Relaxed point defects in ZnMg4S5 (I-4)

Each is one defect in a periodic cell, named by the atoms that it adds and removes. Nearby atoms may have rearranged, and its site needn't be the most stable one. Unless it was free, the lattice is the bulk crystal's, which may come from another functional.

One S vacancy (Mg24S29Zn6), relaxed in r2SCAN:
59
Lattice="4.432 4.432 8.4161 0 0 16.8322 8.8641 -8.8641 0" pbc="T T T"
S 6.195 -5.325 1.45
Mg 8.046 -6.331 2.71
S 5.289 -2.708 4.148
S 8.886 -4.517 4.165
S 1.722 -0.822 4.243
Zn 8.865 -8.858 5.632
Mg 10.695 -5.301 5.65
Mg 7.084 -3.588 5.569
Mg 3.549 -1.76 5.607
S 8.015 -1.764 6.937
S 9.725 -7.131 6.979
S 4.442 0.028 7.021
S 6.154 -5.305 7.063
Mg 7.94 -6.286 8.431
Mg 9.763 -2.675 8.408
Mg 6.239 -0.901 8.397
Mg 2.687 0.98 8.439
S 8.85 -4.475 9.811
S 5.281 -2.707 9.761
S 3.651 2.819 9.773
S 1.742 -0.811 9.858
S 7.162 0.843 9.863
Mg 10.669 -5.351 11.204
Mg 7.066 -3.56 11.207
Mg 3.535 -1.785 11.223
Zn 8.885 -0.023 11.22
Mg 5.334 1.801 11.216
S 9.695 -7.151 12.56
S 8.024 -1.755 12.571
S 4.44 0.006 12.617
S 6.139 -5.31 12.661
S 11.59 -3.592 12.656
Mg 7.944 -6.25 14.037
Mg 9.772 -2.671 14.035
Mg 6.232 -0.897 14.012
Mg 2.633 0.881 14.014
S 8.865 -4.472 15.449
S 5.278 -2.711 15.367
S 3.556 2.698 15.387
S 1.693 -0.768 15.548
S 7.136 0.868 15.464
Mg 7.058 -3.547 16.823
Mg 3.522 -1.777 16.815
Zn 8.856 0 16.823
Mg 5.337 1.823 16.83
Mg 10.573 -5.504 16.859
Zn 9.07 -8.457 17.148
S 7.979 -1.72 18.183
S 4.39 0.039 18.221
S 11.505 -3.683 18.26
Mg 2.518 0.91 19.53
Zn 13.275 -4.449 19.624
Mg 9.73 -2.67 19.628
Mg 6.19 -0.861 19.636
S 3.532 2.675 20.947
S 7.105 0.883 21.109
Zn 8.844 -0.009 22.43
Mg 5.299 1.864 22.482
S 11.643 -3.572 23.974
